Relaxed structures: P-3m1 La2O2Se(0001) on I-42d CuInSe2(101)

8 cells of La2O2Se(0001) on 3 of CuInSe2(101), with [1-100] along [11-1]; the film is strained by +0.7% and −2.7% in the plane and +1.0% along its normal. The learned potential PET-MAD placed the film on the substrate, for up to three pairs of terminations. DFT then relaxed up to 6 Å on each side of the interface, with the rest of the substrate held and the rest of the film rigid, and the same atoms of each slab alone.

The interface (30 Cu, 30 In, 48 La, 48 O and 84 Se atoms), relaxed in r2SCAN+rVV10:
240
Lattice="-2.893 6.4874 0 -14.4651 -6.4874 0 0 0 60.48" pbc="T T F"
Se -13.08 -0.687 6.909
Se -7.294 -0.687 6.909
Se -4.401 5.8 6.909
Se -15.65 -3.128 8.077
Se -9.864 -3.128 8.077
Se -6.971 3.359 8.077
In -14.028 1.174 8.285
In -8.242 1.174 8.285
In -2.456 1.174 8.285
In -11.549 -1.331 8.851
In -5.763 -1.331 8.851
In -2.87 5.156 8.851
Se -13.145 -5.708 9.812
Se -10.252 0.78 9.812
Se -4.466 0.78 9.812
Cu -14.609 -3.773 10.134
Cu -8.823 -3.773 10.134
Cu -5.93 2.715 10.134
Se -13.173 -1.92 10.847
Se -7.387 -1.92 10.847
Se -4.494 4.567 10.847
Cu -14.447 0.029 11.476
Cu -8.661 0.029 11.476
Cu -2.875 0.029 11.476
Se -13.031 1.921 12.003
Se -7.245 1.921 12.003
Se -1.458 1.921 12.003
In -11.572 -2.544 12.798
In -5.786 -2.544 12.798
In -2.893 3.944 12.798
Se -15.737 -0.599 13.445
Se -9.951 -0.599 13.445
Se -4.165 -0.599 13.445
In -14.465 -5.142 14.093
In -11.572 1.345 14.093
In -5.786 1.345 14.093
Se -13.019 -3.12 14.896
Se -7.233 -3.12 14.896
Se -4.34 3.368 14.896
Cu -14.465 -1.253 15.387
Cu -8.679 -1.253 15.387
Cu -2.893 -1.253 15.387
Se -13.193 0.691 16.035
Se -7.407 0.691 16.035
Se -1.621 0.691 16.035
Cu -11.572 -3.852 16.682
Cu -8.679 2.635 16.682
Cu -2.893 2.635 16.682
Se -15.912 -1.986 17.173
Se -10.126 -1.986 17.173
Se -7.233 4.502 17.173
In -14.465 -6.451 17.977
In -11.572 0.037 17.977
In -5.786 0.037 17.977
Se -12.844 -4.506 18.624
Se -9.951 1.981 18.624
Se -4.165 1.981 18.624
In -14.465 -2.562 19.271
In -8.679 -2.562 19.271
In -5.786 3.926 19.271
Se -13.019 -0.54 20.075
Se -7.233 -0.54 20.075
Se -1.447 -0.54 20.075
Cu -11.572 -5.16 20.566
Cu -8.679 1.327 20.566
Cu -2.893 1.327 20.566
Se -10.3 -3.216 21.214
Se -7.407 3.271 21.214
Se -1.621 3.271 21.214
Cu -11.572 -1.272 21.861
Cu -5.786 -1.272 21.861
Cu -2.893 5.216 21.861
Se -15.912 0.595 22.352
Se -10.126 0.595 22.352
Se -4.34 0.595 22.352
In -14.465 -3.87 23.156
In -8.679 -3.87 23.156
In -5.786 2.617 23.156
Se -12.844 -1.926 23.803
Se -7.058 -1.926 23.803
Se -4.165 4.561 23.803
In -14.465 0.018 24.45
In -8.679 0.018 24.45
In -2.893 0.018 24.45
Se -10.126 -4.447 25.254
Se -7.233 2.041 25.254
Se -1.447 2.041 25.254
Cu -11.572 -2.58 25.745
Cu -5.786 -2.58 25.745
Cu -2.893 3.907 25.745
Se -16.086 -0.636 26.392
Se -10.3 -0.636 26.392
Se -4.514 -0.636 26.392
Cu -5.707 1.353 26.974
Cu -14.457 -5.161 27.067
Cu -11.602 1.283 27.053
Se -10.192 3.187 27.469
Se -4.334 3.231 27.529
Se -12.898 -3.384 27.602
In -14.421 -1.382 28.285
In -8.707 -1.305 28.34
In -2.926 -1.28 28.348
Se -7.227 0.776 28.733
Se -12.774 0.517 29.025
Se -1.377 0.73 28.983
In -8.811 2.664 29.605
In -2.994 2.664 29.717
In -11.475 -3.996 29.777
Se -4.574 -1.68 30.346
Cu -5.633 0.404 30.349
Se -15.945 -1.759 30.403
Cu -14.138 -6.154 30.515
Cu -11.043 -0.073 30.463
Se -9.804 -2.107 30.613
Se -4.753 2.208 31.5
Se -9.788 1.497 31.641
Se -13.106 -4.438 31.69
Cu -8.032 -2.849 31.975
Cu -14.368 -2.366 31.954
Cu -5.917 4.158 32.054
O -7.221 -2.674 33.722
O -3.453 -1.371 33.669
O -14.009 -1.981 33.779
O -14.425 -6.232 33.947
O -10.64 -4.534 33.929
O -10.475 -0.522 33.949
O -6.763 1.221 33.936
O -3.022 2.747 34.052
La -14.983 0.124 34.339
La -11.664 -2.397 34.388
La -8.148 -0.634 34.401
La -4.47 0.909 34.366
La -7.766 3.281 34.392
La -15.309 -4.071 34.502
La -11.38 1.642 34.471
La -4.035 4.866 34.503
Se -5.785 -1.031 36.442
Se -13.006 -4.269 36.49
Se -9.399 -2.629 36.494
Se -16.228 -1.83 36.515
Se -12.691 -0.241 36.49
Se -2.198 0.548 36.503
Se -9.062 1.449 36.503
Se -5.461 3.013 36.485
La -14.342 -6.179 38.573
La -10.724 -4.555 38.567
La -7.118 -2.922 38.57
La -13.981 -2.119 38.573
La -3.502 -1.315 38.57
La -10.377 -0.501 38.567
La -6.75 1.121 38.572
La -3.133 2.745 38.568
O -15.3 -4.032 39.206
O -11.684 -2.41 39.206
O -8.068 -0.789 39.206
O -14.939 0.022 39.206
O -4.451 0.833 39.206
O -11.322 1.644 39.206
O -7.706 3.266 39.206
O -4.09 4.888 39.206
O -14.351 -6.165 40.989
O -10.735 -4.543 40.989
O -7.119 -2.921 40.989
O -13.989 -2.11 40.989
O -3.502 -1.299 40.989
O -10.373 -0.488 40.989
O -6.757 1.134 40.989
O -3.141 2.756 40.989
La -15.308 -4.019 41.629
La -11.692 -2.397 41.629
La -8.076 -0.775 41.629
La -14.947 0.036 41.629
La -4.459 0.847 41.629
La -11.33 1.658 41.629
La -7.714 3.279 41.629
La -4.098 4.901 41.629
Se -13.019 -4.287 43.71
Se -9.402 -2.665 43.71
Se -16.273 -1.854 43.71
Se -5.786 -1.043 43.71
Se -12.657 -0.232 43.71
Se -2.17 0.579 43.71
Se -9.041 1.39 43.71
Se -5.424 3.012 43.71
La -14.344 -6.177 45.792
La -10.728 -4.555 45.792
La -7.112 -2.933 45.792
La -13.983 -2.122 45.792
La -3.495 -1.312 45.792
La -10.366 -0.501 45.792
La -6.75 1.121 45.792
La -3.134 2.743 45.792
O -15.3 -4.032 46.431
O -11.684 -2.41 46.431
O -8.068 -0.789 46.431
O -14.939 0.022 46.431
O -4.451 0.833 46.431
O -11.322 1.644 46.431
O -7.706 3.266 46.431
O -4.09 4.888 46.431
O -14.351 -6.165 48.215
O -10.735 -4.543 48.215
O -7.119 -2.921 48.215
O -13.989 -2.11 48.215
O -3.502 -1.299 48.215
O -10.373 -0.488 48.215
O -6.757 1.134 48.215
O -3.141 2.756 48.215
La -15.308 -4.019 48.855
La -11.692 -2.397 48.855
La -8.076 -0.775 48.855
La -14.947 0.036 48.855
La -4.459 0.847 48.855
La -11.33 1.658 48.855
La -7.714 3.279 48.855
La -4.098 4.901 48.855
Se -13.011 -4.297 50.945
Se -9.395 -2.676 50.945
Se -16.266 -1.865 50.945
Se -5.778 -1.054 50.945
Se -12.649 -0.243 50.945
Se -2.162 0.568 50.945
Se -9.033 1.379 50.945
Se -5.417 3.001 50.945
La -14.332 -6.2 53.039
La -10.716 -4.578 53.039
La -7.099 -2.956 53.039
La -13.97 -2.145 53.039
La -3.483 -1.334 53.039
La -10.354 -0.523 53.039
La -6.738 1.099 53.039
La -3.121 2.721 53.039
O -15.298 -4.031 53.603
O -11.682 -2.409 53.603
O -8.065 -0.787 53.603
O -14.936 0.024 53.603
O -4.449 0.834 53.603
O -11.32 1.645 53.603
O -7.704 3.267 53.603
O -4.087 4.889 53.603

The strained slab of P-3m1 La2O2Se(0001) alone (48 La, 48 O and 24 Se atoms), relaxed in r2SCAN+rVV10:
120
Lattice="-2.893 6.4874 0 -14.4651 -6.4874 0 0 0 33.6" pbc="T T F"
O -14.366 -6.144 6.931
O -10.75 -4.522 6.931
O -7.134 -2.9 6.931
O -14.005 -2.09 6.931
O -3.517 -1.279 6.931
O -10.388 -0.468 6.931
O -6.772 1.154 6.931
O -3.156 2.776 6.931
La -15.33 -3.982 7.503
La -11.714 -2.36 7.504
La -8.097 -0.738 7.503
La -14.968 0.073 7.503
La -4.481 0.884 7.503
La -11.352 1.695 7.504
La -7.736 3.316 7.504
La -4.12 4.938 7.503
Se -13.034 -4.261 9.576
Se -9.418 -2.64 9.576
Se -16.289 -1.829 9.576
Se -5.802 -1.017 9.576
Se -12.673 -0.207 9.576
Se -2.186 0.604 9.576
Se -9.057 1.415 9.576
Se -5.44 3.037 9.576
La -14.355 -6.163 11.65
La -10.738 -4.541 11.65
La -7.122 -2.919 11.65
La -13.993 -2.108 11.65
La -3.506 -1.297 11.65
La -10.377 -0.486 11.65
La -6.76 1.136 11.65
La -3.144 2.758 11.65
O -15.309 -4.019 12.293
O -11.693 -2.397 12.293
O -8.077 -0.775 12.293
O -14.948 0.035 12.293
O -4.46 0.846 12.293
O -11.331 1.657 12.293
O -7.715 3.279 12.293
O -4.099 4.901 12.293
O -14.36 -6.151 14.076
O -10.744 -4.53 14.076
O -7.128 -2.908 14.076
O -13.998 -2.097 14.076
O -3.511 -1.286 14.076
O -10.382 -0.475 14.076
O -6.766 1.147 14.076
O -3.15 2.769 14.076
La -15.317 -4.006 14.716
La -11.701 -2.384 14.716
La -8.085 -0.762 14.716
La -14.955 0.049 14.716
La -4.468 0.86 14.716
La -11.339 1.671 14.716
La -7.723 3.293 14.716
La -4.107 4.914 14.716
Se -13.027 -4.274 16.797
Se -9.411 -2.652 16.797
Se -16.282 -1.841 16.797
Se -5.795 -1.03 16.797
Se -12.666 -0.219 16.797
Se -2.179 0.592 16.797
Se -9.05 1.403 16.797
Se -5.433 3.025 16.797
La -14.353 -6.164 18.879
La -10.737 -4.542 18.879
La -7.12 -2.92 18.879
La -13.991 -2.109 18.879
La -3.504 -1.298 18.879
La -10.375 -0.487 18.879
La -6.759 1.134 18.879
La -3.143 2.756 18.879
O -15.309 -4.019 19.519
O -11.693 -2.397 19.519
O -8.077 -0.775 19.519
O -14.948 0.035 19.519
O -4.46 0.846 19.519
O -11.331 1.657 19.519
O -7.715 3.279 19.519
O -4.099 4.901 19.519
O -14.36 -6.151 21.302
O -10.744 -4.53 21.302
O -7.128 -2.908 21.302
O -13.998 -2.097 21.302
O -3.511 -1.286 21.302
O -10.382 -0.475 21.302
O -6.766 1.147 21.302
O -3.15 2.769 21.302
La -15.317 -4.006 21.942
La -11.701 -2.384 21.942
La -8.085 -0.762 21.942
La -14.955 0.049 21.942
La -4.468 0.86 21.942
La -11.339 1.671 21.942
La -7.723 3.293 21.942
La -4.107 4.914 21.942
Se -13.02 -4.284 24.032
Se -9.404 -2.663 24.032
Se -16.274 -1.852 24.032
Se -5.787 -1.041 24.032
Se -12.658 -0.23 24.032
Se -2.171 0.581 24.032
Se -9.042 1.392 24.032
Se -5.426 3.014 24.032
La -14.341 -6.186 26.126
La -10.724 -4.565 26.126
La -7.108 -2.943 26.126
La -13.979 -2.132 26.126
La -3.492 -1.321 26.126
La -10.363 -0.51 26.126
La -6.747 1.112 26.126
La -3.13 2.734 26.126
O -15.307 -4.018 26.69
O -11.69 -2.396 26.69
O -8.074 -0.774 26.69
O -14.945 0.037 26.69
O -4.458 0.848 26.69
O -11.329 1.658 26.69
O -7.713 3.28 26.69
O -4.096 4.902 26.69

The interface (30 Cu, 30 In, 48 La, 48 O and 84 Se atoms), relaxed in r2SCAN+rVV10:
240
Lattice="-2.893 6.4874 0 -14.4651 -6.4874 0 0 0 60.48" pbc="T T F"
Se -12.857 -4.429 6.84
Se -9.964 2.059 6.84
Se -4.178 2.059 6.84
Cu -14.464 -5.808 7.614
Cu -11.571 0.68 7.614
Cu -5.785 0.68 7.614
Cu -14.17 -3.112 8.209
Cu -8.384 -3.112 8.209
Cu -5.491 3.376 8.209
Se -13.161 -0.758 8.388
Se -7.375 -0.758 8.388
Se -4.482 5.729 8.388
In -11.69 -5.101 9.032
In -8.797 1.387 9.032
In -3.011 1.387 9.032
Se -15.82 -3.203 9.847
Se -10.034 -3.203 9.847
Se -7.141 3.284 9.847
In -11.594 -1.179 10.436
In -5.808 -1.179 10.436
In -2.915 5.309 10.436
Se -13.01 -5.686 11.238
Se -10.117 0.802 11.238
Se -4.331 0.802 11.238
Cu -14.465 -3.834 11.73
Cu -8.679 -3.834 11.73
Cu -5.786 2.654 11.73
Se -13.193 -1.889 12.378
Se -7.407 -1.889 12.378
Se -4.514 4.598 12.378
Cu -14.465 0.055 13.025
Cu -8.679 0.055 13.025
Cu -2.893 0.055 13.025
Se -13.019 1.922 13.516
Se -7.233 1.922 13.516
Se -1.447 1.921 13.516
In -11.572 -2.544 14.32
In -5.786 -2.544 14.32
In -2.893 3.944 14.32
Se -15.737 -0.599 14.967
Se -9.951 -0.599 14.967
Se -4.165 -0.599 14.967
In -14.465 -5.142 15.615
In -11.572 1.345 15.615
In -5.786 1.345 15.615
Se -13.019 -3.12 16.418
Se -7.233 -3.12 16.418
Se -4.34 3.368 16.418
Cu -14.465 -1.253 16.909
Cu -8.679 -1.253 16.909
Cu -2.893 -1.253 16.909
Se -13.193 0.691 17.557
Se -7.407 0.691 17.557
Se -1.621 0.691 17.557
Cu -11.572 -3.852 18.204
Cu -8.679 2.635 18.204
Cu -2.893 2.635 18.204
Se -15.912 -1.986 18.695
Se -10.126 -1.986 18.695
Se -7.233 4.502 18.695
In -14.465 -6.451 19.499
In -11.572 0.037 19.499
In -5.786 0.037 19.499
Se -12.844 -4.506 20.146
Se -9.951 1.981 20.146
Se -4.165 1.981 20.146
In -14.465 -2.562 20.793
In -8.679 -2.562 20.793
In -5.786 3.926 20.793
Se -13.019 -0.54 21.597
Se -7.233 -0.54 21.597
Se -1.447 -0.54 21.597
Cu -11.572 -5.16 22.088
Cu -8.679 1.327 22.088
Cu -2.893 1.327 22.088
Se -10.3 -3.216 22.735
Se -7.407 3.271 22.735
Se -1.621 3.271 22.735
Cu -11.572 -1.272 23.383
Cu -5.786 -1.272 23.383
Cu -2.893 5.216 23.383
Se -15.912 0.595 23.874
Se -10.126 0.595 23.874
Se -4.34 0.595 23.874
In -14.465 -3.87 24.678
In -8.679 -3.87 24.678
In -5.786 2.617 24.678
Se -12.844 -1.926 25.325
Se -7.058 -1.926 25.325
Se -4.165 4.561 25.325
In -14.465 0.018 25.972
In -8.679 0.018 25.972
In -2.893 0.018 25.972
Se -10.123 -4.472 26.78
Se -7.229 2.042 26.789
Se -1.47 2.041 26.783
Cu -11.625 -2.636 27.29
Cu -5.759 -2.537 27.309
Cu -2.94 3.894 27.32
Se -10.282 -0.704 27.86
Se -16.076 -0.639 27.877
Se -4.516 -0.559 27.937
Cu -14.646 -5.327 28.627
Cu -11.681 1.116 28.582
Cu -5.881 1.371 28.714
Se -10.247 3.061 28.912
Se -13.124 -3.445 28.993
Se -4.395 3.248 29.139
In -14.374 -1.289 29.791
In -8.587 -1.269 29.78
In -2.806 -1.066 29.887
In -8.074 2.697 30.197
In -11.123 -3.865 30.55
Se -12.674 0.493 30.668
Se -6.936 0.459 30.696
Se -1.332 0.858 30.729
In -2.873 2.88 31.294
Se -16.228 -1.321 31.49
Se -10.345 -1.727 31.593
Se -7.152 4.414 31.778
O -3.184 2.783 33.356
O -10.471 -4.089 33.918
O -6.875 -2.417 33.944
O -13.953 -5.632 34.005
O -13.635 -1.569 33.978
O -3.135 -0.793 34.015
O -10.031 0.103 33.973
O -6.489 1.581 33.978
La -5.518 -0.522 34.439
La -12.318 0.328 34.429
La -1.83 0.983 34.444
La -5.235 3.457 34.432
La -12.7 -3.725 34.544
La -9.106 -2.135 34.475
La -15.841 -1.194 34.524
La -8.765 1.93 34.518
Se -15.055 -3.481 36.516
Se -4.139 1.388 36.52
Se -3.767 5.373 36.509
Se -11.387 -1.844 36.571
Se -7.769 -0.243 36.565
Se -14.616 0.59 36.576
Se -11.046 2.198 36.568
Se -7.424 3.828 36.561
La -14.047 -5.641 38.623
La -10.422 -4.006 38.63
La -6.817 -2.392 38.622
La -13.68 -1.581 38.628
La -3.2 -0.773 38.617
La -10.065 0.044 38.622
La -6.453 1.659 38.618
La -2.841 3.279 38.621
O -12.731 -3.725 39.262
O -9.114 -2.104 39.262
O -15.985 -1.293 39.262
O -5.498 -0.482 39.262
O -12.369 0.329 39.262
O -1.882 1.14 39.262
O -8.753 1.951 39.262
O -5.136 3.573 39.262
O -14.041 -5.648 41.045
O -10.425 -4.026 41.045
O -6.809 -2.404 41.045
O -13.68 -1.593 41.045
O -3.193 -0.782 41.045
O -10.063 0.029 41.045
O -6.447 1.651 41.045
O -2.831 3.272 41.045
La -12.723 -3.739 41.685
La -9.106 -2.117 41.685
La -15.977 -1.306 41.685
La -5.49 -0.495 41.685
La -12.361 0.316 41.685
La -1.874 1.127 41.685
La -8.745 1.938 41.685
La -5.129 3.56 41.685
Se -15.012 -3.471 43.767
Se -11.396 -1.849 43.767
Se -7.78 -0.227 43.767
Se -14.651 0.584 43.767
Se -4.164 1.395 43.767
Se -11.035 2.206 43.767
Se -7.418 3.827 43.767
Se -3.802 5.449 43.767
La -14.048 -5.635 45.848
La -10.432 -4.013 45.848
La -6.816 -2.392 45.848
La -13.687 -1.581 45.848
La -3.2 -0.77 45.848
La -10.07 0.041 45.848
La -6.454 1.663 45.848
La -2.838 3.285 45.848
O -12.731 -3.725 46.488
O -9.114 -2.104 46.488
O -15.985 -1.293 46.488
O -5.498 -0.482 46.488
O -12.369 0.329 46.488
O -1.882 1.14 46.488
O -8.753 1.951 46.488
O -5.136 3.573 46.488
O -14.041 -5.648 48.271
O -10.425 -4.026 48.271
O -6.809 -2.404 48.271
O -13.68 -1.593 48.271
O -3.193 -0.782 48.271
O -10.063 0.029 48.271
O -6.447 1.651 48.271
O -2.831 3.272 48.271
La -12.723 -3.739 48.911
La -9.106 -2.117 48.911
La -15.977 -1.306 48.911
La -5.49 -0.495 48.911
La -12.361 0.316 48.911
La -1.874 1.127 48.911
La -8.745 1.938 48.911
La -5.129 3.56 48.911
Se -15.02 -3.46 51.001
Se -11.404 -1.838 51.001
Se -7.787 -0.217 51.001
Se -14.658 0.594 51.001
Se -4.171 1.405 51.001
Se -11.042 2.216 51.001
Se -7.426 3.838 51.001
Se -3.809 5.46 51.001
La -14.061 -5.613 53.095
La -10.444 -3.991 53.095
La -6.828 -2.369 53.095
La -13.699 -1.558 53.095
La -3.212 -0.747 53.095
La -10.083 0.064 53.095
La -6.467 1.686 53.095
La -2.85 3.307 53.095
O -12.733 -3.727 53.659
O -9.117 -2.105 53.659
O -15.988 -1.294 53.659
O -5.501 -0.483 53.659
O -12.372 0.328 53.659
O -1.884 1.139 53.659
O -8.755 1.95 53.659
O -5.139 3.572 53.659
